Relaxed structures: I4/mcm SrS2(001) on F-43m CdSe(100)

1 cell of SrS2(001) on 2 of CdSe(100), with [100] along [001]; the film is strained by +0.1% and +0.1% in the plane and +0.0% along its normal. The learned potential PET-MAD placed the film on the substrate, for up to three pairs of terminations. DFT then relaxed up to 6 Å on each side of the interface, with the rest of the substrate held and the rest of the film rigid, and the same atoms of each slab alone.

The strained slab of I4/mcm SrS2(001) alone (20 S and 10 Sr atoms), relaxed in r2SCAN+rVV10:
30
Lattice="4.3211 4.3211 0 -4.3211 4.3211 0 0 0 32" pbc="T T F"
S 1.109 4.306 6.758
S 3.22 4.288 6.751
Sr 0.001 2.135 8.355
Sr 0.001 6.459 8.369
S -3.215 4.306 10.222
S -1.101 4.287 10.222
S 2.152 3.24 10.332
S 2.173 5.352 10.332
Sr 0.003 2.134 12.196
Sr 0.002 6.456 12.169
S -2.181 3.24 14.09
S 1.11 4.32 14.092
S 3.215 4.271 14.092
S -2.134 5.345 14.094
Sr 0.002 2.135 15.987
Sr 0.003 6.455 16.014
S 2.14 3.24 17.908
S -3.211 4.32 17.91
S -1.106 4.271 17.91
S 2.188 5.345 17.912
Sr 0.003 2.134 19.832
Sr 0.002 6.456 19.805
S 1.107 4.305 21.689
S 3.216 4.287 21.688
S -2.167 3.241 21.786
S -2.148 5.35 21.791
Sr 0.001 2.133 23.632
Sr 0.002 6.456 23.648
S 2.155 3.257 25.26
S 2.169 5.347 25.262

The interface (16 Cd, 20 S, 16 Se and 10 Sr atoms), relaxed in r2SCAN+rVV10:
62
Lattice="4.3211 4.3211 0 -4.3211 4.3211 0 0 0 57.6" pbc="T T F"
Cd 4.313 4.314 7.279
Se -1.885 4.318 7.397
Se 1.869 4.32 7.397
Cd 2.156 2.158 8.953
Cd 2.156 6.48 8.957
Se -0.004 2.148 10.504
Se -0.006 6.495 10.504
Cd 0 0 12.021
Cd 0 4.321 12.021
Se -2.16 4.321 13.549
Se 2.16 4.321 13.549
Cd -2.161 2.161 15.076
Cd 2.161 2.161 15.076
Se 0 2.161 16.604
Se 0 6.482 16.604
Cd 0 0 18.132
Cd 0 4.321 18.132
Se -2.16 4.321 19.659
Se 2.16 4.321 19.659
Cd -2.161 2.161 21.187
Cd 2.161 2.161 21.187
Se 0 2.161 22.715
Se 0 6.482 22.715
Cd 0 0 24.243
Cd 0 4.321 24.243
Se -2.141 4.32 25.778
Se 2.142 4.317 25.774
Cd 2.158 2.16 27.327
Cd 2.158 6.476 27.323
Se -0.006 1.833 28.882
Se -0.003 6.803 28.882
Cd 0.007 4.319 29.105
S 1.675 4.305 31.477
S -0.392 4.327 31.905
Sr -1.713 2.113 33.198
Sr -1.712 6.52 33.22
S -2.807 4.305 35.044
S 3.722 4.328 35.103
S 0.458 3.26 35.227
S 0.482 5.371 35.227
Sr -1.694 6.477 37.042
Sr -1.692 2.155 37.069
S 0.492 1.045 38.967
S -0.585 4.341 38.965
S 1.519 4.292 38.965
S 0.445 7.582 38.963
Sr -1.694 2.156 40.86
Sr -1.692 6.476 40.887
S 0.445 3.261 42.781
S -2.802 4.292 42.783
S 3.736 4.341 42.783
S 0.492 5.366 42.785
Sr -1.692 2.155 44.705
Sr -1.694 6.477 44.678
S -0.588 4.326 46.562
S 1.52 4.308 46.562
S 0.477 1.05 46.664
S 0.459 7.583 46.659
Sr -1.695 2.154 48.505
Sr -1.694 6.477 48.522
S 0.46 3.278 50.133
S 0.474 5.367 50.135
